Relaxed structures: amorphous SiO2/HfO2 with an oxide layer of 50% Ca and 50% Gd

Each slab has the added oxide between SiO2 below and HfO2 above. Learned potentials melted, quenched and relaxed it. DFT then relaxed only its middle, for up to 12 steps.

A slab (Ca4Gd4Hf24O106Si24), relaxed in r2SCAN:
162
Lattice="10.5 0 0 0 10.5 0 0 0 29" pbc="T T F"
O 6.117 7.909 5.438
O 3.55 8.438 5.376
O 8.722 7.001 5.609
O 0.806 8.001 5.57
O 2.307 5.9 5.817
O 5.354 0.035 6.035
Si 2.321 7.546 5.998
O 6.654 5.325 6.078
Si 4.986 8.916 6.063
Si 7.18 6.887 6.168
O 6.625 2.439 6.44
Si 10.06 7.42 6.474
O 7.717 10.283 6.904
Si 6.469 0.862 6.96
O 0.992 3.598 7.011
Si 6.401 3.985 7.021
Si 1.484 5.181 7.066
O 0.138 6.085 7.235
O 9.618 8.591 7.526
O 4.889 4.062 7.59
O 2.421 7.739 7.613
O 7.299 7.582 7.654
O 4.834 8.659 7.669
Si 8.091 9.01 7.891
O 7.447 4.266 8.22
Si 1.266 2.675 8.346
O 2.571 5.163 8.291
O 0.709 1.144 8.458
O 2.889 2.609 8.537
Si 3.432 8.661 8.463
O 2.777 10.134 8.456
O 6.251 1.048 8.585
Si 3.678 4.028 8.657
Si 1.613 0.16 9.427
O 7.695 9.48 9.379
O 0.796 3.458 9.732
Si 7.527 4.256 9.845
Si 6.66 0.14 9.853
O 3.532 7.983 9.908
O 3.984 4.317 10.236
O 7.783 5.823 10.229
O 5.165 10.101 10.214
O 8.797 3.356 10.285
O 0.673 9.715 10.29
O 2.652 0.826 10.569
O 6.259 3.605 10.613
Si 10.184 3.842 10.935
O 9.543 7.852 10.855
O 7.403 0.958 11.007
Si 4.01 0.093 11.206
O 10.05 5.412 11.302
Si 8.83 6.479 11.288
Si 5.081 4.303 11.547
Si 3.942 7.814 11.487
Si 10.353 9.059 11.548
O 5.589 7.821 11.599
Gd 2.442 2.839 11.712
O 4.679 1.248 12.088
O 3.511 9.338 12.082
O 0.314 3.153 12.219
O 9.327 10.126 12.168
O 5.948 5.406 12.286
O 3.252 6.646 12.254
Si 8.101 0.637 12.462
O 4.086 3.818 12.716
O 7.976 6.844 12.656
Si 6.296 6.901 12.749
O 0.874 8.605 12.737
O 6.785 10.371 13.198
O 2.237 1.715 13.402
O 8.538 1.863 13.352
Si 5.543 0.939 13.468
O 6.02 2.319 14.054
O 0.482 6.189 14.07
O 5.793 7.298 14.202
Si 0.729 7.744 14.199
Ca 2.38 10.145 14.193
Ca 2.931 5.865 14.337
O 4.552 0.218 14.521
Gd 0.403 2.617 14.583
O 9.984 8.483 14.884
O 2.094 7.993 15.102
O 9.062 3.881 15.213
Ca 8.886 6.214 15.226
Hf 7.747 2.402 15.331
Gd 3.768 2.542 15.329
O 2.151 3.978 15.307
Gd 5.955 9.147 15.489
O 9.612 1.083 15.61
O 1.988 1.159 15.787
O 7.173 0.497 16.032
O 7.794 8.179 16.131
O 6.182 3.526 16.225
Hf 9.375 9.759 16.342
O 0.694 9.545 17.246
O 3.209 6.271 17.405
O 3.282 2.47 17.531
O 8.403 5.931 17.532
O 3.278 9.588 17.537
O 8.056 2.535 17.62
Hf 2.03 7.9 17.604
Hf 1.9 0.726 17.703
Ca 1.769 4.421 17.678
O 5.893 6.208 17.677
O 5.896 9.421 17.707
Hf 6.961 4.449 17.804
O 0.5 6.767 18.039
Hf 7.157 0.656 18.125
Hf 7.168 7.789 18.139
O 8.441 9.636 18.081
O 0.389 1.791 18.262
O 5.43 0.981 19.108
O 5.458 4.155 19.071
Hf 4.376 6.092 19.112
Hf 9.434 2.659 19.243
O 0.129 4.289 19.151
Hf 9.586 5.971 19.221
Hf 4.419 9.559 19.216
Hf 4.176 2.619 19.297
O 5.48 7.818 19.511
O 2.908 7.882 19.5
O 2.929 0.8 19.616
O 3.042 4.386 19.643
O 8.137 4.356 19.621
O 8.285 7.524 19.7
O 8.188 1.106 19.75
O 4.16 2.598 21.325
O 9.409 2.596 21.323
O 4.161 6.087 21.324
O 9.409 6.092 21.323
O 4.163 9.588 21.319
O 9.416 9.59 21.323
O 1.63 2.591 21.514
O 6.881 2.592 21.517
O 1.631 6.09 21.515
O 6.882 6.09 21.52
O 1.636 9.591 21.522
O 6.886 9.589 21.512
Hf 2.747 0.842 21.804
Hf 7.999 0.842 21.8
Hf 2.75 4.342 21.806
Hf 7.999 4.341 21.806
Hf 2.75 7.84 21.802
Hf 8.002 7.84 21.805
Hf 0.161 2.591 22.908
Hf 5.412 2.591 22.91
Hf 0.164 6.09 22.909
Hf 5.413 6.089 22.911
Hf 0.162 9.59 22.911
Hf 5.415 9.588 22.903
O 1.306 0.842 23.333
O 4.116 0.843 23.275
O 6.557 0.838 23.325
O 9.363 0.845 23.276
O 1.31 4.338 23.332
O 4.117 4.348 23.284
O 6.561 4.337 23.335
O 9.368 4.348 23.281
O 1.312 7.838 23.331
O 4.119 7.841 23.274
O 6.562 7.842 23.332
O 9.37 7.843 23.281

A slab (Ca4Gd4Hf24O106Si24), relaxed in r2SCAN:
162
Lattice="10.5 0 0 0 10.5 0 0 0 29" pbc="T T F"
O 10.174 3.996 5.27
O 0.719 6.55 5.338
O 10.313 9.225 5.431
O 7.575 3.194 5.572
O 2.319 4.42 5.649
O 6.128 1.006 5.748
O 9.475 1.37 5.662
O 4.923 3.544 5.923
Si 0.816 5 5.902
Si 9.132 2.937 5.979
Si 0.765 8.012 6.042
O 2.261 8.677 6.102
Si 6.217 2.586 6.249
O 4.152 6.164 6.191
Si 10.264 0.127 6.315
O 5.412 8.695 6.325
Si 3.755 4.588 6.421
O 3.888 0.28 6.502
O 1.303 0.606 6.531
Si 5.433 10.312 6.643
Si 2.505 10.096 6.904
Si 4.936 7.294 7.067
O 0.504 5.069 7.501
O 6.242 6.45 7.515
O 9.269 3.171 7.583
O 0.287 7.834 7.586
O 9.679 10.195 7.778
O 6.409 2.52 7.875
O 8.171 8.088 7.936
O 3.454 4.271 7.985
O 6.099 10.469 8.125
Si 9.619 8.668 8.336
Si 9.75 4.507 8.368
O 4.032 7.667 8.371
O 8.523 5.543 8.494
Si 7.463 6.754 8.507
O 2.544 9.824 8.496
Si 6.594 1.3 8.936
O 8.126 1.633 9.36
Si 3.347 8.732 9.392
Si 3.799 4.17 9.566
O 9.98 3.735 9.798
O 5.218 4.962 9.921
O 10.005 8.598 9.895
O 4.03 2.654 9.978
O 6.972 6.907 10.034
O 2.217 7.895 10.21
O 6.039 0.908 10.435
Si 9.09 2.382 10.36
O 4.378 9.399 10.422
O 2.705 4.747 10.703
O 10.11 1.276 10.851
Si 5.975 5.974 10.93
Si 0.785 8.436 10.898
O 1.277 9.921 11.388
Si 5.133 10.45 11.41
O 8.453 3.126 11.649
Ca 0.527 4.303 11.734
O 4.93 6.893 11.708
Si 0.749 0.86 11.928
O 0.556 7.238 11.92
O 1.601 2.216 12.118
Gd 3.717 2.977 12.118
O 6.92 5.203 12.057
O 4.133 0.841 12.327
Gd 2.695 6.58 12.341
Si 7.324 3.739 12.685
O 5.968 9.748 12.672
O 6.043 2.802 12.833
O 0.08 0.501 13.351
O 1.216 5.104 13.617
O 4.105 5.171 13.588
Gd 5.421 7.772 13.728
O 3.339 8.105 13.69
O 8.134 3.777 14.105
Gd 5.48 1.07 14.213
O 3.836 2.745 14.485
Si 10.484 10.428 14.841
Si 3.994 4.326 14.945
O 9.752 9.006 14.905
Si 1.094 5.199 15.211
O 9.618 1.13 15.579
Hf 8.565 2.72 15.747
O 1.351 10.431 15.735
O 2.572 4.644 15.779
O 0.767 6.702 15.771
O 4.911 7.905 15.84
Ca 2.697 8.41 15.845
O 10.494 4.167 15.936
O 4.482 0.508 16.049
O 5.221 4.436 15.989
O 6.874 1.747 16.057
Ca 2.615 1.842 16.09
O 7.528 7.559 16.31
Hf 9.46 7.735 16.415
Hf 5.852 7.564 17.496
Hf 5.593 1.011 17.659
O 4.098 2.516 17.735
O 9.119 2.762 17.705
O 9.586 9.216 17.717
Ca 0.254 0.701 17.83
O 9.462 6.09 17.779
O 4.268 6.179 17.834
Hf 5.211 4.359 17.992
O 1.377 2.768 18.141
Hf 0.06 4.34 18.069
O 5.093 9.498 18.078
O 6.718 5.633 18.337
O 2.388 8.128 18.447
O 7.334 0.517 18.719
O 6.452 2.881 18.659
O 2.177 0.492 18.941
O 1.404 5.304 19.048
O 7.197 8.01 19.091
Hf 2.993 6.382 19.324
Hf 3.513 9.52 19.345
Hf 2.948 2.342 19.372
Hf 8.165 2.321 19.414
Hf 8.309 6.264 19.397
Hf 8.506 9.464 19.385
O 4.054 4.289 19.749
O 4.474 0.925 19.84
O 9.268 4.272 19.779
O 9.561 0.81 19.875
O 4.38 7.773 20.009
O 9.562 7.778 19.981
O 3.1 2.567 21.509
O 8.35 2.569 21.513
O 3.091 6.053 21.511
O 8.341 6.053 21.513
O 3.098 9.557 21.51
O 8.35 9.556 21.511
O 0.374 2.558 21.703
O 5.625 2.562 21.706
O 0.368 6.055 21.708
O 5.617 6.061 21.712
O 0.374 9.553 21.7
O 5.62 9.558 21.707
Hf 4.51 0.811 21.995
Hf 9.761 0.805 21.993
Hf 4.504 4.309 21.998
Hf 9.751 4.305 21.999
Hf 4.504 7.808 21.999
Hf 9.756 7.804 21.996
Hf 1.841 2.558 23.091
Hf 7.092 2.561 23.096
Hf 1.836 6.053 23.095
Hf 7.088 6.058 23.099
Hf 1.84 9.554 23.091
Hf 7.09 9.558 23.093
O 0.693 0.804 23.518
O 3.132 0.81 23.46
O 5.944 0.809 23.521
O 8.383 0.81 23.46
O 0.686 4.305 23.525
O 3.128 4.307 23.469
O 5.937 4.309 23.527
O 8.378 4.309 23.474
O 0.689 7.806 23.523
O 3.128 7.806 23.466
O 5.939 7.813 23.529
O 8.38 7.806 23.464

A slab (Ca4Gd4Hf24O106Si24), relaxed in r2SCAN:
162
Lattice="10.5 0 0 0 10.5 0 0 0 29" pbc="T T F"
O 3.506 0.895 5.151
O 6.03 0.002 5.279
O 0.724 1.404 5.302
O 8.492 1.073 5.38
O 3.828 8.836 5.59
Si 4.524 10.298 5.815
Si 2.151 1.126 6.034
Si 7.138 0.727 6.224
Si 9.848 1.529 6.159
O 7.426 4.479 6.208
O 1.508 7.546 6.152
O 4.62 3.964 6.264
O 1.972 4.996 6.361
O 9.909 5.659 6.442
O 9.697 3.078 6.566
Si 2.565 8.672 6.635
O 6.497 2.115 6.795
Si 0.924 6.165 6.826
O 1.912 10.171 6.756
O 2.488 2.455 6.93
Si 6.124 3.7 6.867
Si 3.104 3.962 6.931
Si 8.919 4.444 6.914
O 7.571 10.186 7.408
O 4.598 0.019 7.453
O 9.974 0.565 7.472
O 3.237 8.404 8.109
Si 8.942 10.105 8.29
O 6.092 4.233 8.41
O 3.309 4.565 8.396
O 0.801 6.593 8.395
O 8.658 4.427 8.532
O 9.435 8.549 8.525
Si 4.135 9.627 8.738
Si 10.412 7.532 9.398
Si 7.338 4.252 9.465
O 5.401 8.99 9.553
O 3.242 0.037 9.658
O 8.754 0.429 9.675
O 2.694 2.558 9.853
Si 3.088 4.125 9.938
O 0.902 8.49 10.244
O 7.697 2.884 10.268
O 6.302 0.733 10.504
O 9.578 6.677 10.502
Si 2.621 1.162 10.636
Si 7.799 1.345 10.607
O 6.885 5.307 10.602
O 1.93 4.854 10.815
O 4.449 4.26 10.85
Si 6.082 9.661 10.852
O 1.149 0.528 10.957
O 7.583 9.065 11.32
Si 1.031 9.489 11.487
Si 5.617 5.151 11.659
O 3.591 1.156 11.912
O 8.352 0.998 12.137
Si 9.663 6.228 12.085
O 5.03 6.579 12.127
Si 1.25 4.302 12.246
O 10.148 4.669 12.172
O 5.276 9.436 12.206
O 1.434 2.725 12.397
O 2.307 9.134 12.392
O 10.133 9.598 12.398
Si 8.518 9.884 12.428
O 0.356 7.048 12.853
Ca 3.886 3.126 12.971
O 5.95 4.274 12.965
O 8.298 6.48 12.956
Ca 2.762 7.036 13.316
O 2.187 4.904 13.438
Gd 6.347 7.782 13.434
Hf 3.777 10.291 13.409
Ca 0.381 1.466 13.861
O 8.069 9.358 13.878
O 4.929 1.234 14.266
O 4.325 8.594 14.448
O 2.316 0.498 14.531
Gd 9.765 7.918 14.549
Ca 7.289 4.675 14.732
O 3.453 3.174 15.142
O 1.158 8.619 15.42
O 0.351 4.241 15.547
O 6.189 6.835 15.511
Si 4.505 2.034 15.609
O 3.169 6.26 15.609
Hf 2.215 4.553 15.947
O 8.754 6.423 15.935
O 0.102 0.778 16.069
O 5.82 2.869 16.106
Hf 4.374 7.691 16.286
Hf 1.826 10.259 16.349
O 8.466 3.444 16.588
O 3.815 1.118 16.752
Hf 9.703 4.955 17.063
Hf 7.275 7.082 17.308
O 3.086 8.901 17.316
O 1.16 5.678 17.511
O 5.809 8.509 17.514
O 2.502 3.475 17.709
Gd 9.705 1.747 17.786
Hf 6.685 3.271 17.842
O 6.928 5.262 17.833
O 8.368 8.823 17.995
O 4.065 6.857 18.239
O 0.525 8.592 18.199
O 1.738 0.564 18.422
O 7.601 1.657 18.519
O 9.177 6.486 18.455
Hf 2.152 7.148 18.466
Hf 3.612 1.761 18.72
O 10.201 3.728 18.71
Si 9.572 8.002 18.706
O 5.099 2.989 18.919
O 4.851 0.211 19.224
Hf 4.585 8.781 19.283
Hf 1.536 4.182 19.383
O 9.733 0.505 19.651
Gd 7.558 10.259 19.71
Hf 0.849 9.928 19.828
O 2.128 5.913 19.943
O 2.577 8.569 20.018
O 2.487 2.623 20.193
O 6.243 8.338 20.17
O 9.718 8.424 20.237
O 0.863 4.24 21.818
O 4.348 4.241 21.818
O 7.852 4.239 21.814
O 0.861 9.491 21.822
O 4.356 9.489 21.826
O 7.86 9.49 21.828
O 0.862 1.714 22.021
O 4.359 1.713 22.019
O 7.864 1.714 22.016
O 0.856 6.965 22.014
O 4.355 6.964 22.02
O 7.857 6.964 22.011
Hf 2.61 2.831 22.307
Hf 6.109 2.83 22.3
Hf 9.613 2.828 22.303
Hf 2.606 8.082 22.307
Hf 6.107 8.081 22.31
Hf 9.608 8.082 22.306
Hf 0.862 0.242 23.41
Hf 4.361 0.244 23.41
Hf 7.862 0.247 23.41
Hf 0.856 5.495 23.403
Hf 4.353 5.492 23.404
Hf 7.855 5.494 23.399
O 2.612 1.393 23.837
O 6.113 1.393 23.829
O 9.611 1.394 23.837
O 2.606 4.202 23.78
O 6.103 4.201 23.769
O 9.606 4.203 23.77
O 2.602 6.644 23.833
O 6.107 6.641 23.832
O 9.603 6.643 23.831
O 2.608 9.45 23.782
O 6.11 9.451 23.783
O 9.615 9.451 23.78

A slab (Ca4Gd4Hf24O106Si24), relaxed in r2SCAN:
162
Lattice="10.5 0 0 0 10.5 0 0 0 29" pbc="T T F"
O 4.682 3.587 5.468
O 5.248 6.187 5.545
O 3.889 1.062 5.552
O 7.399 4.626 5.58
O 4.439 8.883 5.642
O 2.062 2.992 5.904
O 0.279 1.008 5.984
Si 5.783 4.693 5.963
Si 3.622 2.554 6.191
O 9.86 3.636 6.156
O 8.658 9.953 6.24
O 9.553 6.292 6.314
Si 5.192 7.603 6.34
Si 4.602 10.347 6.349
O 6.201 0.14 6.516
Si 0.587 2.57 6.476
Si 8.778 4.847 6.48
O 6.732 8.081 6.617
O 0.325 8.695 6.751
Si 10.162 10.208 6.781
Si 7.301 9.563 7.019
Si 10.303 7.266 7.405
O 5.727 4.439 7.555
O 4.367 7.405 7.71
O 3.867 2.398 7.81
O 4.069 10.345 7.894
O 8.222 4.952 8.027
O 1.017 6.368 8.021
O 0.714 2.523 8.092
O 10.142 0.188 8.336
O 9.318 7.638 8.649
O 7.586 9.566 8.622
Si 6.739 4.906 8.713
Si 4.22 1.172 8.836
Si 10.347 1.604 9.103
Si 4.479 6.776 9.183
O 8.903 2.228 9.433
O 3.207 5.83 9.428
O 5.968 6.137 9.36
Si 1.608 6.087 9.505
O 5.708 1.242 9.552
Si 8.457 8.667 9.64
O 6.809 3.785 9.867
O 0.946 4.757 10.178
O 3.502 0.875 10.284
O 4.598 7.962 10.285
O 0.754 1.518 10.431
Si 8.059 3.034 10.537
O 1.249 7.329 10.481
O 7.327 7.969 10.612
O 9.297 9.505 10.745
Si 5.003 0.85 11.015
O 8.958 4.31 11.083
Si 5.838 8.349 11.265
Si 0.013 4.561 11.48
O 5.594 9.937 11.588
O 7.646 2.068 11.762
Si 0.87 1.681 12.047
O 5.1 2.006 12.118
Si 1.03 7.268 12.109
O 10.386 5.996 12.283
O 0.483 3.298 12.373
Si 9.634 9.705 12.354
O 5.905 7.384 12.548
O 10.094 0.772 12.574
Ca 7.828 6.018 12.625
O 0.36 8.648 12.601
Si 6.459 2.628 12.808
O 2.112 1.347 12.935
O 6.702 4.18 12.943
O 2.313 6.873 12.907
O 8.563 9.502 13.511
O 6.536 1.928 14.26
Si 5.784 7.233 14.252
Gd 2.968 5.481 14.489
O 5.107 5.794 14.45
Ca 8.723 1.167 14.681
O 7.359 7.075 14.674
O 5.051 8.571 14.679
O 3.435 3.445 14.996
Gd 5.361 0.084 15.235
Gd 1.988 1.84 15.162
Ca 5.55 3.746 15.605
O 0.092 0.685 15.784
Gd 8.737 8.548 15.752
O 3.314 0.367 15.883
Ca 1.998 8.591 15.944
O 7.354 0.018 16
O 0.038 7.288 15.977
O 3.235 6.731 16.086
O 5.383 2.019 17.357
O 8.765 2.037 17.55
O 1.819 2.086 17.512
O 5.389 4.785 17.643
O 1.642 4.883 17.594
O 8.493 7.399 17.637
O 8.723 4.902 17.704
O 8.973 9.953 17.746
O 5.238 10.059 17.668
Hf 0.01 6.258 17.819
O 5.354 7.296 17.775
O 1.77 10.03 17.784
Hf 7.111 0.838 17.937
Hf 0.04 0.862 17.887
O 1.777 7.359 17.917
Hf 3.523 0.831 17.976
Hf 3.528 6.267 18.003
Hf 6.989 6.158 18.212
Hf 1.753 3.567 19.114
Hf 5.296 3.456 19.186
Hf 8.826 3.499 19.158
Hf 5.282 8.742 19.243
O 0.053 2.385 19.297
O 3.573 2.391 19.284
O 7.025 2.386 19.339
Hf 8.752 8.721 19.301
Hf 1.724 8.754 19.329
O 10.411 7.594 19.381
O 3.565 7.677 19.499
O 0.026 4.888 19.632
O 3.516 4.887 19.602
O 7.012 7.598 19.644
O 7.05 10.156 19.613
O 7.004 4.867 19.724
O 0.046 10.156 19.705
O 3.544 10.18 19.673
O 1.777 3.762 21.336
O 5.275 3.761 21.335
O 8.771 3.763 21.338
O 1.786 9.012 21.332
O 5.287 9.011 21.337
O 8.782 9.014 21.333
O 1.779 1.041 21.526
O 5.28 1.04 21.533
O 8.779 1.044 21.529
O 1.78 6.29 21.53
O 5.282 6.291 21.532
O 8.781 6.291 21.531
Hf 0.029 5.177 21.818
Hf 3.53 5.178 21.817
Hf 7.029 5.176 21.82
Hf 0.029 10.428 21.811
Hf 3.529 10.427 21.816
Hf 7.03 10.427 21.819
Hf 1.777 2.513 22.919
Hf 5.276 2.515 22.921
Hf 8.776 2.513 22.922
Hf 1.783 7.765 22.918
Hf 5.284 7.764 22.922
Hf 8.783 7.764 22.919
O 0.029 1.366 23.343
O 3.524 1.369 23.341
O 7.028 1.367 23.347
O 0.022 3.809 23.292
O 3.525 3.812 23.293
O 7.02 3.809 23.296
O 0.033 6.618 23.346
O 3.532 6.621 23.341
O 7.034 6.617 23.347
O 0.032 9.06 23.285
O 3.534 9.063 23.293
O 7.035 9.06 23.295

A slab (Ca4Gd4Hf24O106Si24), relaxed in r2SCAN:
162
Lattice="10.5 0 0 0 10.5 0 0 0 29" pbc="T T F"
O 6.337 0.711 5.432
O 6.951 3.549 5.362
O 4.456 2.57 5.733
O 8.089 6.135 5.688
O 9.718 8.455 5.745
Si 6.037 2.273 5.873
O 7.079 8.586 5.914
O 1.895 8.942 5.896
O 0.237 0.528 6.039
Si 7.242 4.876 6.334
Si 8.378 7.651 6.28
Si 0.393 9.435 6.338
O 2.039 2.406 6.369
O 3.613 6.975 6.423
O 4.548 9.423 6.403
Si 6.135 9.835 6.353
O 5.799 5.492 6.728
Si 3.227 8.515 6.751
Si 0.662 1.818 6.945
O 9.952 2.892 6.86
Si 3.451 2.865 6.988
O 3.433 4.455 7.27
Si 4.321 5.8 7.294
O 6.229 2.314 7.471
O 8.01 4.345 7.679
O 8.595 7.397 7.867
O 6.647 10.227 7.851
O 0.296 9.447 7.951
Si 8.977 3.139 8.143
O 2.76 8.645 8.325
O 3.767 2.085 8.406
Si 6.831 1.205 8.472
O 0.946 1.65 8.556
O 8.358 1.677 8.574
O 4.397 6.359 8.79
Si 1.286 8.733 9.012
O 0.512 7.299 9.189
Si 9.379 7.466 9.293
O 9.825 3.437 9.491
Si 4.68 2.503 9.722
O 5.156 4.07 9.737
O 5.946 1.471 9.823
Si 0.228 2.152 9.932
O 9.173 8.908 10.075
Si 4.317 5.43 10.173
O 8.897 6.23 10.179
O 1.225 9.618 10.34
O 9.886 0.964 10.668
O 2.934 4.723 10.783
Si 10.205 9.883 10.883
O 1.314 2.652 10.973
O 3.903 2.308 11.169
O 4.771 6.392 11.378
Si 2.63 3.316 11.565
Si 8.377 6.189 11.71
O 7.32 7.436 11.764
O 7.678 4.722 11.861
O 3.071 8.438 12.059
Si 4.125 7.36 12.532
O 10.254 9.614 12.458
O 7.058 10.098 12.559
O 9.45 6.422 12.882
Si 7.013 8.527 12.911
Ca 5.633 1.327 13.041
O 7.775 2.261 13.091
O 2.426 3.305 13.167
Si 7.455 3.844 13.211
O 5.428 8.079 13.341
Gd 9.027 0.469 13.701
O 5.872 3.892 13.655
O 3.322 6.483 13.679
Gd 1.485 8.585 13.658
O 0.071 2.075 14.101
O 8.027 8.363 14.168
Si 1.522 2.676 14.442
O 8.228 4.612 14.447
Hf 9.032 6.6 14.895
O 0.648 6.823 14.896
O 3.106 9.271 14.983
O 5.716 0.352 15.219
Hf 2.357 5.738 15.24
O 0.221 9.891 15.165
O 2.481 1.771 15.384
O 1.216 4.004 15.378
Hf 5.97 4.617 15.594
O 6.673 6.496 15.587
Gd 5.074 8.42 15.656
O 4.019 4.534 15.807
O 6.872 2.812 15.988
Ca 9.364 3.306 16.069
O 8.175 0.644 16.165
Si 6.599 1.231 16.233
O 3.3 7.024 16.405
O 8.836 7.984 16.556
Gd 2.27 10.408 16.609
O 9.059 5.456 16.742
Hf 9.6 9.789 16.775
Ca 2.67 3.35 17.203
O 0.33 0.983 17.421
O 6.306 8.274 17.59
O 5.957 1.238 17.742
O 6.38 5.055 17.68
O 1.503 5.414 17.674
Hf 7.676 6.677 17.693
O 0.855 8.638 17.712
Hf 2.453 7.262 18.18
O 3.669 9.023 18.151
O 2.862 1.329 18.538
O 9.67 3.178 18.575
O 8.999 9.853 18.783
O 4.119 3.532 18.863
Hf 0.044 4.975 19.024
Ca 7.997 1.528 19.13
O 9.232 6.67 19.106
Hf 0.898 1.539 19.209
O 4.049 6.622 19.206
Hf 5.276 8.481 19.246
Hf 4.809 1.693 19.315
Hf 5.316 5.004 19.341
Hf 10.249 8.456 19.423
O 1.335 3.439 19.81
O 6.533 6.787 19.757
O 1.189 6.867 19.811
O 6.023 10.333 19.846
O 6.382 3.109 19.851
O 1.043 10.178 19.902
O 5.149 1.523 21.437
O 10.401 1.522 21.43
O 5.15 5.022 21.438
O 10.401 5.023 21.432
O 5.151 8.521 21.437
O 10.402 8.522 21.433
O 2.428 1.517 21.632
O 7.676 1.518 21.633
O 2.428 5.018 21.631
O 7.677 5.018 21.632
O 2.429 8.518 21.629
O 7.679 8.517 21.633
Hf 1.316 3.267 21.915
Hf 6.564 3.268 21.921
Hf 1.315 6.767 21.915
Hf 6.565 6.767 21.921
Hf 1.316 10.267 21.916
Hf 6.565 10.266 21.922
Hf 3.901 1.516 23.022
Hf 9.153 1.517 23.016
Hf 3.9 5.017 23.021
Hf 9.152 5.017 23.017
Hf 3.9 8.516 23.02
Hf 9.153 8.515 23.019
O 2.755 3.268 23.443
O 5.197 3.269 23.395
O 8.008 3.268 23.443
O 10.448 3.269 23.387
O 2.755 6.767 23.442
O 5.196 6.77 23.395
O 8.007 6.766 23.446
O 10.449 6.77 23.39
O 2.756 10.267 23.444
O 5.197 10.269 23.394
O 8.008 10.267 23.445
O 10.448 10.271 23.389

A slab (Ca4Gd4Hf24O106Si24), relaxed in r2SCAN:
162
Lattice="10.5 0 0 0 10.5 0 0 0 29" pbc="T T F"
O 7.549 8.555 5.448
O 9.002 6.321 5.63
O 10.416 8.448 5.585
O 5.518 10.246 5.793
O 6.22 2.295 5.98
Si 8.935 7.883 5.989
O 3.552 1.296 6.09
O 8.865 1.651 6.173
O 2.024 6.709 6.242
O 2.268 9.375 6.202
O 0.997 1.225 6.318
O 8.237 4.099 6.439
O 0.493 4.634 6.388
Si 5.123 1.172 6.47
Si 1.264 8.144 6.489
Si 6.49 9.203 6.527
Si 2.34 0.419 6.724
Si 7.66 2.62 6.692
Si 9.44 5.14 6.658
Si 10.136 1.412 7.143
Si 1.809 5.321 7.109
O 3.163 4.462 7.411
O 5.609 8.139 7.383
O 8.773 8.165 7.598
O 7.305 10.165 7.575
O 9.89 0.076 8.021
O 0.75 8.021 8.038
O 5.156 1.197 8.108
O 9.471 5.821 8.136
O 10.246 2.674 8.172
O 2.434 0.303 8.334
O 7.465 2.416 8.296
Si 8.641 9.618 8.3
O 1.423 5.681 8.662
O 5.323 3.706 8.808
Si 4.047 4.688 8.803
O 4.529 6.225 8.814
Si 0.167 6.698 8.834
Si 5.025 7.752 8.859
Si 6.013 2.256 9.005
O 3.753 8.69 9.275
Si 3.001 10.054 9.658
Si 10.325 2.692 9.822
O 8.609 9.548 9.923
O 3.209 4.476 10.143
O 6.084 7.842 10.069
O 1.368 2.647 10.299
O 9.61 4.049 10.301
O 10.21 6.724 10.38
O 9.562 1.446 10.525
O 7.627 5.721 10.477
O 4.086 0.328 10.564
O 6.002 1.995 10.602
O 1.758 9.781 10.638
Si 9.174 5.476 10.909
Si 9.072 0.026 11.17
Si 2.414 3.546 11.183
Si 6.577 6.748 11.185
Si 4.706 1.462 11.518
O 3.566 2.56 11.802
O 5.347 6.017 11.964
O 10.242 9.883 12.127
O 7.863 0.294 12.175
Si 1.377 9.866 12.218
O 7.385 7.628 12.266
O 1.719 4.292 12.401
O 9.439 5.555 12.466
Ca 1.075 6.44 12.735
O 5.336 0.981 12.899
Ca 7.3 2.35 13.115
O 1.924 8.586 13.061
O 1.997 0.543 13.156
Gd 6.408 9.41 13.162
O 6.874 4.521 13.497
Si 5.44 5.346 13.538
O 4.194 4.491 13.954
Gd 8.125 6.368 14.069
Ca 2.598 3.065 14.286
O 5.848 6.608 14.527
O 10.36 6.713 14.672
O 4.718 9.238 14.662
Hf 2.85 9.821 14.68
O 7.703 8.654 14.797
O 9.736 3.601 14.973
O 8.111 1.352 15.062
Gd 9.461 9.717 15.677
O 2.606 0.95 15.845
Si 9.207 2.318 15.808
Hf 10.439 5.287 15.912
O 1.876 8.666 15.926
O 10.402 1.229 16.078
O 1.818 4.516 16.087
Gd 6.062 8.139 16.247
O 8.465 5.623 16.427
O 8.456 2.857 17.198
O 8.194 9.73 17.356
O 5.349 9.872 17.385
Hf 1.5 1.102 17.537
Ca 6.856 1.067 17.457
O 5.807 3.16 17.525
O 0.643 6.317 17.639
O 6.027 6.254 17.558
O 0.248 9.757 17.647
Hf 7.211 4.615 17.7
O 0.444 2.956 17.753
Hf 1.739 8.312 17.886
Hf 1.885 4.335 18.081
O 2.898 2.508 18.275
O 3.569 7.699 18.373
O 2.636 10.104 18.481
O 3.554 4.866 18.999
Hf 4.656 3.011 19.123
O 8.639 4.673 19.111
Hf 4.521 9.748 19.097
Hf 9.33 9.805 19.105
Hf 9.584 2.703 19.212
Hf 4.879 6.408 19.181
O 8.622 7.92 19.226
O 8.385 1.116 19.28
Hf 9.805 6.401 19.258
O 5.385 1.117 19.52
O 0.47 1.147 19.566
O 5.991 4.618 19.648
O 0.69 8.026 19.646
O 0.665 4.651 19.695
O 5.724 8.182 19.712
O 4.636 2.879 21.288
O 9.888 2.882 21.278
O 4.637 6.375 21.287
O 9.888 6.374 21.277
O 4.641 9.875 21.285
O 9.891 9.874 21.277
O 1.915 2.87 21.479
O 7.162 2.874 21.483
O 1.916 6.37 21.481
O 7.165 6.373 21.483
O 1.918 9.871 21.476
O 7.165 9.873 21.478
Hf 0.806 1.119 21.761
Hf 6.053 1.123 21.771
Hf 0.802 4.621 21.764
Hf 6.05 4.624 21.773
Hf 0.805 8.119 21.762
Hf 6.054 8.124 21.771
Hf 3.386 2.869 22.872
Hf 8.64 2.873 22.865
Hf 3.388 6.369 22.872
Hf 8.641 6.372 22.866
Hf 3.388 9.869 22.869
Hf 8.642 9.872 22.863
O 4.684 1.123 23.243
O 9.935 1.125 23.231
O 4.681 4.624 23.246
O 9.934 4.626 23.238
O 4.683 8.122 23.242
O 9.936 8.122 23.234
O 2.241 1.118 23.293
O 7.496 1.122 23.293
O 2.24 4.618 23.294
O 7.494 4.623 23.296
O 2.241 8.121 23.293
O 7.495 8.124 23.294
